Relaxed surfaces of Ti9Si12Se2S (I-4m2)

Miller indices refer to the conventional cell with roughly a = 3.5 Å, c = 116.3 Å. A slab's termination, or an adsorbate's site, needn't be the most stable one. Unless it was free, the lattice is the bulk crystal's, which may come from another functional.

A (001) slab (2 S, 4 Se, 24 Si and 18 Ti atoms), relaxed in r2SCAN with the first 40 atoms held:
48
Lattice="3.5175 0 0 0 3.5175 0 0 0 70.8113" pbc="T T F"
Ti 0 0 12.313
Si 1.759 1.759 12.965
Si 1.759 0 14.529
Ti 0 1.759 15.085
Ti 1.759 0 17.102
Si 0 1.759 17.657
Si 1.759 1.759 19.221
Ti 0 0 19.874
Si 1.759 0 21.865
Si 0 1.759 21.878
Ti 1.759 1.759 23.913
S 0 0 24.717
S 1.759 1.759 26.554
Ti 0 0 27.358
Si 1.759 0 29.406
Si 0 1.759 29.393
Ti 1.759 1.759 31.397
Si 0 0 32.05
Si 0 1.759 33.614
Ti 1.759 0 34.169
Ti 0 1.759 36.186
Si 1.759 0 36.742
Si 0 0 38.306
Ti 1.759 1.759 38.958
Si 0 1.759 40.948
Si 1.759 0 40.957
Ti 0 0 42.968
Se 1.759 1.759 43.921
Se 0 0 45.973
Ti 1.759 1.759 46.926
Si 1.759 0 48.937
Si 0 1.759 48.947
Ti 0 0 50.936
Si 1.759 1.759 51.589
Si 1.759 0 53.153
Ti 0 1.759 53.709
Ti 1.759 0 55.726
Si 0 1.759 56.281
Si 1.759 1.759 57.846
Ti 0 0 58.499
Se 0 0 7.262
Ti 1.759 1.759 8.314
Si 1.759 0 10.309
Si 0 1.759 10.319
Si 1.759 0 60.492
Si 0 1.759 60.502
Ti 1.759 1.759 62.498
Se 0 0 63.55

A (116) slab (10 S, 20 Se, 120 Si and 90 Ti atoms), relaxed in r2SCAN:
240
Lattice="4.9745 0 0 0 58.6404 0 0 0 26.2775" pbc="T T F"
Si 0.085 2.464 7.22
Si 0.086 22.141 7.23
Si 0.086 41.423 7.211
Ti 2.544 3.028 7.561
Si 1.261 13.218 7.59
Si 3.738 13.205 7.583
Ti 2.544 22.713 7.582
Si 1.257 32.457 7.596
Si 3.741 32.455 7.587
Ti 2.544 41.992 7.55
Si 1.261 52.193 7.58
Si 3.738 52.181 7.574
Se 2.492 7.939 7.904
Si 1.181 17.281 7.869
Si 1.181 36.569 7.862
Se 2.492 46.903 7.889
Si 1.182 56.255 7.864
Si 3.739 0.721 8.102
Si 3.737 20.391 8.099
S 2.491 27.589 8.144
Si 3.738 39.682 8.094
Se 4.974 10.083 8.223
Ti 3.711 17.847 8.199
Ti 3.712 37.137 8.188
Se 4.974 49.057 8.212
Ti 3.711 56.818 8.194
Ti 0.006 7.205 8.297
Ti 0.006 46.171 8.283
Ti 1.253 0.159 8.369
Ti 1.251 19.829 8.369
S 4.972 29.468 8.414
Ti 1.252 39.119 8.363
Ti 0.008 26.943 8.468
Ti 2.485 11.015 8.572
Ti 2.485 49.991 8.56
Si 2.505 15.463 8.659
Ti 2.484 30.226 8.682
Si 2.507 34.763 8.667
Si 2.505 54.436 8.652
Si 1.251 4.942 8.824
Si 3.747 4.952 8.824
Si 1.252 43.909 8.812
Si 3.747 43.918 8.812
Si 1.251 24.624 8.85
Si 3.749 24.634 8.852
Ti 0.004 15.045 9.011
Ti 0.007 34.326 9.007
Ti 0.004 54.019 9.003
Si 2.528 2.047 9.81
Si 2.529 21.709 9.816
Si 2.528 41.013 9.8
Ti 0.016 2.739 9.898
Ti 0.016 22.411 9.904
Ti 0.016 41.707 9.886
Si 1.236 12.848 9.991
Si 3.719 12.845 9.982
Si 1.235 32.144 10.001
Si 3.723 32.139 9.989
Si 1.236 51.822 9.981
Si 3.719 51.818 9.972
Ti 2.492 6.787 10.445
Ti 2.492 45.755 10.431
Si 3.641 16.908 10.469
Ti 1.186 17.542 10.523
Ti 2.492 26.481 10.532
Si 3.642 36.215 10.46
Ti 1.189 36.849 10.514
Si 3.64 55.884 10.464
Ti 1.186 56.52 10.519
Se 0.002 7.762 10.646
Se 0.002 46.731 10.631
S 0.003 27.299 10.732
Ti 3.75 38.816 10.743
Ti 3.751 58.486 10.75
Se 2.486 9.726 10.795
Ti 3.751 19.51 10.752
Se 2.486 48.698 10.781
Si 1.248 0.411 10.876
Ti 4.97 10.673 10.916
Si 1.248 20.071 10.877
S 2.488 29.134 10.879
Si 1.247 39.381 10.869
Ti 4.97 49.646 10.903
Ti 4.97 29.942 10.958
Si 1.245 4.615 11.331
Si 3.737 4.599 11.33
Si 1.247 24.274 11.344
Si 3.736 24.257 11.341
Si 1.245 43.584 11.319
Si 3.737 43.568 11.318
Ti 2.467 14.675 11.424
Ti 2.469 33.979 11.417
Ti 2.467 53.649 11.415
Si 4.964 15.297 11.537
Si 4.966 34.609 11.529
Si 4.964 54.273 11.529
Si 4.971 1.832 12.287
Si 4.972 21.491 12.287
Si 4.971 40.804 12.277
Ti 2.481 2.452 12.362
Ti 2.481 22.11 12.365
Ti 2.48 41.423 12.352
Si 1.239 12.532 12.463
Si 3.727 12.536 12.461
Si 1.241 31.845 12.463
Si 3.727 31.849 12.461
Si 1.239 51.504 12.452
Si 3.727 51.508 12.45
Ti 4.973 6.436 12.903
Ti 4.972 26.13 12.918
Ti 4.973 45.407 12.889
Se 2.489 7.381 13.008
Si 1.232 16.699 12.964
Ti 3.723 17.244 13.014
S 2.492 26.959 13.011
Si 1.233 36.012 12.956
Ti 3.724 36.555 13.005
Se 2.489 46.351 12.994
Si 1.232 55.673 12.958
Ti 3.723 56.22 13.009
Si 3.72 0.119 13.319
Se 0.002 9.441 13.284
Ti 1.237 19.237 13.273
Si 3.72 19.78 13.321
S 0.005 28.833 13.267
Ti 1.235 38.548 13.264
Si 3.719 39.093 13.314
Se 0.002 48.411 13.269
Ti 1.236 58.213 13.269
Ti 2.486 10.385 13.389
Ti 2.485 29.662 13.359
Ti 2.486 49.356 13.375
Si 1.24 4.284 13.827
Si 3.727 4.288 13.825
Si 1.239 23.943 13.816
Si 3.728 23.947 13.815
Si 1.24 43.256 13.816
Si 3.727 43.26 13.814
Ti 4.968 14.369 13.925
Ti 4.969 33.682 13.913
Ti 4.968 53.34 13.915
Si 2.484 14.988 14
Si 2.485 34.301 13.991
Si 2.484 53.96 13.991
Si 2.477 1.519 14.748
Si 2.479 21.183 14.749
Si 2.476 40.495 14.741
Ti 4.954 2.143 14.863
Ti 4.956 21.813 14.861
Si 1.248 31.535 14.936
Si 3.734 31.518 14.934
Ti 4.954 41.117 14.854
Si 1.25 51.193 14.948
Si 3.733 51.177 14.946
Si 1.25 12.224 14.96
Si 3.732 12.209 14.959
Ti 2.483 25.85 15.319
Ti 2.483 6.146 15.375
Si 3.734 16.411 15.408
S 0.001 26.658 15.398
Si 3.735 35.721 15.4
Ti 2.483 45.119 15.362
Si 3.735 55.381 15.401
Se 4.973 7.094 15.497
Ti 1.263 16.976 15.534
S 2.49 28.493 15.546
Ti 1.263 36.282 15.525
Se 4.973 46.066 15.482
Ti 1.263 55.947 15.528
Se 2.489 9.061 15.647
Se 2.489 48.03 15.632
Ti 0.004 29.311 15.746
Ti 0.004 10.037 15.846
Ti 3.676 18.943 15.764
Si 1.155 19.577 15.817
Ti 3.673 38.25 15.754
Si 1.153 38.884 15.809
Ti 0.004 49.005 15.832
Ti 3.673 57.912 15.758
Si 1.153 58.548 15.814
Si 1.232 3.974 16.305
Si 3.724 3.97 16.296
Si 3.722 23.648 16.276
Si 1.236 23.653 16.289
Si 1.232 42.947 16.296
Si 3.724 42.944 16.287
Ti 2.503 14.085 16.391
Ti 2.504 33.381 16.373
Ti 2.503 53.053 16.38
Si 0.041 14.779 16.478
Si 0.041 34.083 16.461
Si 0.041 53.745 16.467
Ti 2.491 1.773 17.274
Ti 2.494 21.466 17.27
Ti 2.491 40.747 17.267
Si 1.262 31.158 17.426
Si 3.738 31.168 17.427
Si 1.26 11.874 17.466
Si 3.739 11.884 17.466
Si 1.26 50.84 17.453
Si 3.739 50.85 17.453
Si 0.018 1.356 17.625
Si 0.02 21.03 17.61
Ti 4.971 25.566 17.596
Si 0.017 40.329 17.619
Ti 4.973 5.801 17.717
Ti 4.973 44.777 17.706
Ti 2.495 28.849 17.809
Ti 3.74 16.673 17.914
S 2.485 26.324 17.864
Ti 3.738 35.963 17.908
Ti 3.741 55.633 17.908
Ti 2.493 9.621 17.995
Ti 2.493 48.587 17.98
Se 2.486 6.735 18.066
Ti 1.225 18.655 18.09
S 0.004 28.203 18.134
Ti 1.223 37.945 18.078
Se 2.486 45.709 18.054
Ti 1.224 57.614 18.083
Si 1.251 16.11 18.183
Si 1.25 35.401 18.179
Si 1.252 55.071 18.175
Se 0.005 8.889 18.389
Si 3.668 19.223 18.416
Si 3.668 38.511 18.409
Se 0.005 47.853 18.374
Si 3.669 58.178 18.414
Si 1.251 3.611 18.704
Si 3.748 3.599 18.697
Ti 0.057 13.8 18.727
Si 1.253 23.337 18.691
Si 3.744 23.335 18.681
Ti 0.056 33.079 18.696
Si 1.251 42.587 18.694
Si 3.748 42.574 18.687
Ti 0.056 52.764 18.716
Si 2.573 33.651 19.047
Si 2.573 14.369 19.067
Si 2.572 53.328 19.057

A (118) slab (10 S, 20 Se, 120 Si and 90 Ti atoms), relaxed in r2SCAN with the first 99 atoms held:
240
Lattice="4.9745 0 0 2.4872 59.0085 0 0 0 28.3693" pbc="T T F"
Se 2.487 6.941 11.591
Ti 2.487 21.729 11.597
Si 6.218 58.663 11.606
Se 4.974 8.964 11.937
Si 1.244 16.25 11.922
Ti 2.487 53.185 11.931
Ti 3.731 16.798 12.016
Si 3.731 31.334 11.978
Si 6.218 31.321 11.976
Si 4.974 53.828 12.041
Ti 2.487 9.903 12.098
Si 1.244 3.801 12.316
Si 3.731 3.81 12.317
Ti 4.974 25.71 12.278
Si 4.974 40.316 12.253
Ti 1.244 18.787 12.356
Si 3.731 19.333 12.449
S 2.487 26.502 12.414
Ti 2.487 40.959 12.363
S 4.974 28.313 12.723
Si 6.218 35.482 12.688
Ti 4.974 13.856 12.774
Ti 3.731 36.028 12.781
Si 3.731 51.014 12.822
Si 6.218 51.005 12.82
Si 2.487 14.499 12.884
Ti 2.487 29.105 12.859
Ti 4.974 44.912 13.039
Si 2.487 0.987 13.096
Ti 6.218 38.017 13.122
Ti 4.974 1.63 13.206
Si 1.244 23.481 13.159
Si 3.731 23.494 13.161
Si 3.731 38.565 13.215
Se 2.487 45.851 13.2
Ti 4.974 33.086 13.54
Se 4.974 47.874 13.546
Si 6.218 55.16 13.531
Ti 3.731 55.708 13.624
Si 1.244 11.686 13.664
Si 3.731 11.676 13.663
Si 2.487 33.73 13.65
Ti 2.487 48.812 13.707
Ti 2.487 5.583 13.882
Si 2.487 20.666 13.939
Si 3.731 42.72 13.926
Si 6.218 42.71 13.924
Se 4.974 6.522 14.043
Ti 4.974 21.309 14.049
Ti 6.218 57.696 13.964
Si 3.731 58.244 14.058
Se 2.487 8.545 14.389
Si 3.731 15.831 14.373
Si 3.731 30.901 14.428
Si 6.218 30.914 14.43
Ti 4.974 52.765 14.383
Ti 4.974 9.484 14.549
Ti 1.244 16.379 14.467
Si 2.487 53.409 14.493
Ti 2.487 25.29 14.73
Si 2.487 39.897 14.705
Si 1.244 3.391 14.769
Si 3.731 3.381 14.767
Ti 3.731 18.367 14.807
Ti 4.974 40.539 14.815
Si 1.244 18.914 14.901
S 4.974 26.083 14.865
Si 3.731 35.062 15.14
Ti 2.487 13.437 15.226
S 2.487 27.894 15.175
Ti 6.218 35.609 15.233
Si 4.974 14.079 15.336
Ti 4.974 28.686 15.311
Si 3.731 50.585 15.271
Si 6.218 50.595 15.273
Si 4.974 0.567 15.548
Ti 2.487 44.492 15.491
Si 1.244 23.075 15.613
Si 3.731 23.062 15.61
Ti 3.731 37.598 15.573
Ti 2.487 1.211 15.658
Si 6.218 38.145 15.667
Se 4.974 45.431 15.652
Ti 2.487 32.667 15.992
Se 2.487 47.454 15.998
Si 3.731 54.741 15.982
Si 1.244 11.257 16.114
Si 3.731 11.266 16.116
Si 4.974 33.31 16.102
Ti 6.218 55.289 16.076
Ti 4.974 48.393 16.158
Ti 4.974 5.164 16.334
Si 4.974 20.246 16.39
Si 3.731 42.291 16.376
Si 6.218 42.3 16.378
Ti 3.731 57.277 16.416
Se 2.487 6.103 16.494
Ti 2.487 20.89 16.5
Si 6.218 57.824 16.51
Si 5.049 41.178 7.225
Si 6.141 36.284 7.646
Ti 2.534 41.726 7.585
Ti 3.717 36.853 8.016
Si 3.726 39.398 8.022
Si 3.743 51.906 7.994
Si 6.24 51.915 8.004
Si 2.574 1.845 8.067
Se 2.492 46.598 8.11
Si 1.313 24.085 8.283
Ti 6.215 38.817 8.263
Ti 5.033 2.383 8.421
Si 3.783 24.373 8.377
Si 2.505 34.524 8.516
Ti 4.98 45.855 8.475
Se 4.976 48.739 8.51
Si 6.16 55.977 8.487
Si 2.51 21.714 8.848
Ti 4.984 34.016 8.756
Ti 3.714 56.526 8.843
Si 1.256 0.062 8.871
Se 4.982 7.242 8.922
Si 3.745 43.585 8.934
Si 6.223 43.576 8.933
Ti 2.489 49.662 8.898
Ti 6.233 58.501 9.102
Si 2.511 54.125 9.189
Ti 2.495 6.456 9.254
Se 2.495 9.551 9.311
Si 3.658 16.712 9.339
Ti 4.958 22.131 9.267
Si 3.735 31.742 9.46
Si 6.233 31.737 9.506
Ti 4.985 53.684 9.512
Ti 1.228 17.302 9.693
Si 1.233 19.844 9.712
Si 1.26 4.224 9.789
Si 3.743 4.215 9.787
Si 2.522 40.645 9.792
Ti 4.987 10.175 9.88
Ti 3.721 19.25 9.927
Ti 4.986 41.336 9.911
Ti 2.52 26.104 10.025
S 5.017 26.887 9.967
Si 5.005 14.967 10.194
S 2.508 28.715 10.284
Si 3.685 35.816 10.26
Ti 6.189 36.426 10.296
Ti 2.514 14.42 10.404
Si 3.728 51.434 10.37
Si 6.217 51.441 10.382
Si 5.022 1.327 10.635
Ti 4.986 29.45 10.594
Ti 3.74 38.403 10.626
Ti 2.492 45.36 10.616
Si 1.245 23.899 10.723
Si 3.727 23.883 10.741
Ti 2.507 1.999 10.762
Si 6.217 38.957 10.775
Se 4.977 46.327 10.842
Si 1.254 12.141 11.079
Si 3.734 12.136 11.117
Ti 2.484 33.548 11.112
Se 2.488 48.276 11.07
Si 3.642 55.487 11.066
Ti 6.163 56.132 11.147
Si 4.977 34.085 11.225
Ti 4.974 49.215 11.219
Si 3.738 43.135 11.426
Si 6.221 43.15 11.427
Ti 4.978 5.991 11.451
Si 4.998 21.016 11.48
Ti 3.749 58.081 11.476
Se 4.983 8.095 16.847
Si 1.225 15.427 16.83
Ti 2.503 52.393 16.824
Si 3.738 30.511 16.911
Si 6.219 30.5 16.904
Ti 2.495 9.017 17.025
Ti 3.718 15.969 16.964
Si 5.015 53.055 16.95
Ti 4.973 24.881 17.094
Si 1.254 2.939 17.196
Si 3.737 2.939 17.206
S 2.489 25.717 17.164
Ti 2.516 40.031 17.231
Ti 1.197 17.948 17.294
Si 3.665 18.547 17.34
S 4.978 27.472 17.46
Si 5.019 39.546 17.508
Ti 2.491 28.29 17.642
Ti 3.725 35.183 17.639
Ti 4.976 13.038 17.684
Si 2.507 13.744 17.801
Si 6.21 34.603 17.839
Ti 4.978 44.064 17.838
Si 3.739 50.181 17.803
Si 6.233 50.171 17.803
Ti 6.207 37.156 17.905
Ti 0.034 0.693 18.067
Si 1.242 22.632 18.136
Si 3.728 22.631 18.174
Si 3.683 37.716 18.243
Se 2.489 44.973 18.223
Ti 2.492 47.925 18.34
Si 2.537 0.235 18.365
Ti 5.01 32.267 18.37
Si 1.243 10.865 18.526
Si 3.741 10.852 18.538
Ti 3.752 54.886 18.484
Ti 2.503 4.7 18.668
Si 2.548 32.838 18.707
Si 3.765 41.803 18.743
Si 6.237 41.801 18.746
Se 4.979 47.172 18.681
Si 6.237 54.32 18.704
Ti 6.22 56.861 18.754
Ti 4.976 20.349 18.867
Se 4.99 5.59 19.042
Si 2.491 19.802 19.102
Si 3.693 57.408 19.092
Ti 2.493 24.732 19.224
Ti 5.034 52.007 19.17
Si 6.238 30.104 19.348
Se 2.525 7.785 19.442
Ti 5.006 8.716 19.352
Ti 1.227 15.5 19.361
Si 3.741 30.091 19.37
Si 2.574 52.537 19.519
Si 1.288 2.456 19.569
Si 3.761 2.466 19.579
Si 3.713 14.91 19.581
Ti 3.695 17.461 19.57
S 4.977 25.194 19.728
Ti 4.979 27.789 19.736
Ti 2.48 12.615 20.012
Si 1.149 18.046 19.951
S 2.492 27.169 20.039
Si 5.007 13.031 20.433
Si 1.294 10.451 20.907
Si 3.799 10.628 20.96

A (118) slab (10 S, 20 Se, 120 Si and 90 Ti atoms), relaxed in r2SCAN with the first 82 atoms held:
240
Lattice="4.9745 0 0 2.4872 59.0085 0 0 0 26.6428" pbc="T T F"
Ti 2.487 32.667 11.42
Se 2.487 47.454 11.426
Si 3.731 54.741 11.41
Si 1.244 11.257 11.543
Si 3.731 11.266 11.544
Si 4.974 33.31 11.53
Ti 6.218 55.289 11.504
Ti 4.974 48.393 11.586
Ti 4.974 5.164 11.762
Si 4.974 20.246 11.819
Si 3.731 42.291 11.804
Si 6.218 42.3 11.806
Ti 3.731 57.277 11.844
Se 2.487 6.103 11.923
Ti 2.487 20.89 11.929
Si 6.218 57.824 11.938
Se 4.974 8.126 12.269
Si 1.244 15.412 12.253
Ti 3.731 15.959 12.347
Si 3.731 30.495 12.31
Si 6.218 30.482 12.308
Ti 2.487 52.346 12.262
Ti 2.487 9.065 12.429
Si 4.974 52.989 12.373
Si 1.244 2.962 12.647
Si 3.731 2.971 12.649
Ti 4.974 24.871 12.61
Si 4.974 39.477 12.585
Ti 1.244 17.948 12.687
S 2.487 25.663 12.745
Ti 2.487 40.12 12.695
Si 3.731 18.494 12.781
Si 6.218 34.643 13.019
Ti 4.974 13.018 13.105
S 4.974 27.474 13.055
Ti 3.731 35.19 13.113
Si 2.487 13.66 13.215
Ti 2.487 28.267 13.19
Si 3.731 50.176 13.153
Si 6.218 50.166 13.151
Si 2.487 0.148 13.427
Ti 4.974 44.073 13.371
Ti 4.974 0.792 13.538
Si 1.244 22.642 13.49
Si 3.731 22.656 13.492
Ti 6.218 37.178 13.453
Si 3.731 37.726 13.547
Se 2.487 45.012 13.531
Ti 4.974 32.248 13.871
Se 4.974 47.035 13.877
Si 6.218 54.322 13.862
Si 1.244 10.847 13.996
Si 3.731 10.837 13.994
Si 2.487 32.891 13.981
Ti 2.487 47.974 14.038
Ti 3.731 54.869 13.956
Ti 2.487 4.745 14.214
Si 2.487 19.827 14.27
Si 3.731 41.881 14.257
Si 6.218 41.871 14.256
Ti 6.218 56.857 14.296
Se 4.974 5.683 14.374
Ti 4.974 20.471 14.38
Si 3.731 57.405 14.39
Se 2.487 7.706 14.72
Si 3.731 14.992 14.705
Ti 4.974 51.927 14.714
Ti 1.244 15.54 14.799
Si 3.731 30.063 14.759
Si 6.218 30.076 14.762
Si 2.487 52.57 14.824
Ti 4.974 8.645 14.881
Si 2.487 39.058 15.036
Si 3.731 2.543 15.099
Si 1.244 2.552 15.1
Ti 3.731 17.529 15.139
Ti 2.487 24.452 15.061
Ti 4.974 39.701 15.146
Si 1.244 18.075 15.232
S 4.974 25.244 15.197
S 2.487 27.055 15.507
Si 3.731 34.224 15.471
Se 4.987 9.39 7.23
Si 1.148 16.256 7.204
Si 4.903 53.802 7.367
Si 3.74 31.344 7.49
Si 6.229 31.321 7.499
Ti 2.436 53.211 7.514
Ti 3.712 16.875 7.59
Si 5.064 40.338 7.566
Si 3.797 19.397 7.741
Si 1.303 3.576 7.815
Si 3.774 3.7 7.842
Ti 2.503 9.915 7.82
Ti 1.243 18.695 7.902
S 2.473 26.417 7.899
Ti 2.547 40.891 7.929
Si 6.161 35.452 7.974
Si 2.515 14.535 8.092
Ti 4.954 25.757 8.182
S 4.961 28.299 8.215
Si 3.731 51.01 8.198
Si 6.199 51.015 8.186
Si 2.532 1.159 8.341
Ti 4.996 14.007 8.302
Ti 3.716 36.009 8.331
Si 3.742 38.556 8.361
Ti 2.478 29.041 8.509
Se 2.492 45.769 8.458
Si 1.24 23.454 8.588
Si 3.706 23.459 8.551
Ti 6.231 37.98 8.6
Si 2.515 33.616 8.702
Si 6.206 55.251 8.723
Ti 4.981 1.569 8.75
Ti 4.981 45.014 8.82
Se 4.976 47.868 8.853
Si 3.741 11.782 9.023
Ti 4.99 33.144 9
Si 1.248 11.775 9.059
Si 2.455 20.774 9.101
Ti 3.714 55.676 9.082
Ti 2.485 48.749 9.245
Si 3.727 58.283 9.206
Se 5.001 6.331 9.336
Si 3.746 42.745 9.298
Si 6.228 42.735 9.295
Ti 2.512 5.428 9.398
Ti 6.219 57.777 9.409
Ti 4.953 21.248 9.469
Se 2.497 8.459 9.757
Si 3.687 15.792 9.83
Ti 1.209 16.4 9.881
Si 3.726 30.91 9.869
Si 6.214 30.919 9.885
Ti 4.953 52.843 9.856
Ti 4.98 9.508 9.994
Si 2.442 53.451 9.952
Si 2.532 39.808 10.129
Si 1.258 3.323 10.229
Si 3.736 3.315 10.234
Ti 3.766 18.353 10.216
Ti 2.482 25.274 10.272
Ti 4.993 40.495 10.253
Si 1.308 18.972 10.353
S 4.969 26.086 10.463
Si 3.647 34.971 10.555
Ti 6.169 35.607 10.634
Si 3.725 50.595 10.648
Ti 2.489 13.488 10.672
S 2.482 27.879 10.673
Si 6.214 50.606 10.654
Si 4.975 14.058 10.784
Ti 4.968 28.67 10.763
Si 0.045 0.486 10.976
Si 3.731 23.043 11.006
Si 1.236 23.058 11.012
Ti 3.756 37.562 10.963
Ti 2.49 44.514 10.965
Ti 2.505 1.161 11.083
Si 6.228 38.123 11.111
Se 4.976 45.489 11.184
Ti 2.505 12.649 15.56
Ti 4.977 27.853 15.594
Ti 6.237 34.805 15.603
Si 3.724 49.742 15.638
Si 6.219 49.757 15.643
Si 5.02 13.325 15.669
Ti 3.676 36.753 15.93
Ti 2.483 43.674 15.858
Si 2.488 58.758 15.859
Ti 2.489 0.32 15.97
Si 1.24 22.219 15.986
Si 3.725 22.207 15.981
Si 6.13 37.399 16.012
Se 4.97 44.61 16.01
Se 2.483 46.556 16.232
Ti 2.507 31.878 16.311
Si 3.796 53.84 16.29
Si 1.258 10.487 16.414
Si 3.737 10.494 16.409
Si 5.023 32.553 16.441
Ti 4.971 47.544 16.435
Ti 6.254 54.46 16.429
Ti 4.98 4.3 16.649
Si 4.929 19.365 16.687
Si 3.729 41.444 16.693
Si 6.211 41.451 16.704
Ti 2.467 19.98 16.784
Ti 3.697 56.414 16.762
Si 6.175 57.023 16.813
Se 2.497 5.349 16.886
Ti 2.512 8.382 17.245
Ti 3.732 15.044 17.235
Ti 2.467 51.559 17.178
Se 5.001 7.479 17.307
Ti 4.972 24.12 17.337
Si 1.257 29.65 17.28
Si 3.742 29.66 17.284
Si 1.24 14.538 17.439
Si 4.943 52.04 17.546
Si 1.248 2.033 17.584
Si 3.741 2.026 17.62
Ti 1.226 17.146 17.563
Ti 2.498 39.203 17.564
S 2.488 24.824 17.656
Ti 2.495 27.365 17.751
Ti 4.982 12.241 17.894
Si 3.719 17.572 17.925
Si 4.999 38.762 17.886
S 4.978 26.707 18.027
Ti 3.744 34.385 17.975
Si 6.195 49.348 18.104
Si 3.727 49.35 18.067
Si 6.229 33.814 18.21
Ti 6.203 36.359 18.235
Ti 4.968 43.216 18.174
Si 2.532 12.652 18.302
Ti 2.51 58.809 18.341
Si 1.243 21.828 18.437
Si 3.708 21.819 18.45
Ti 5.032 31.487 18.647
Si 3.674 36.91 18.592
Se 2.478 44.142 18.557
Ti 2.469 47.081 18.596
Si 5.003 58.28 18.55
Ti 3.732 54.12 18.741
Ti 2.503 3.893 18.823
Si 3.773 10.111 18.802
Si 1.302 10.231 18.828
Si 6.286 53.418 18.904
Si 2.574 32.026 19.003
Se 4.96 46.362 18.959
Ti 4.924 19.623 19.121
Si 3.748 40.971 19.072
Si 6.225 40.976 19.079
Ti 6.2 55.94 19.053
Si 2.417 19.032 19.276
Se 4.987 4.418 19.413
Si 3.635 56.56 19.439
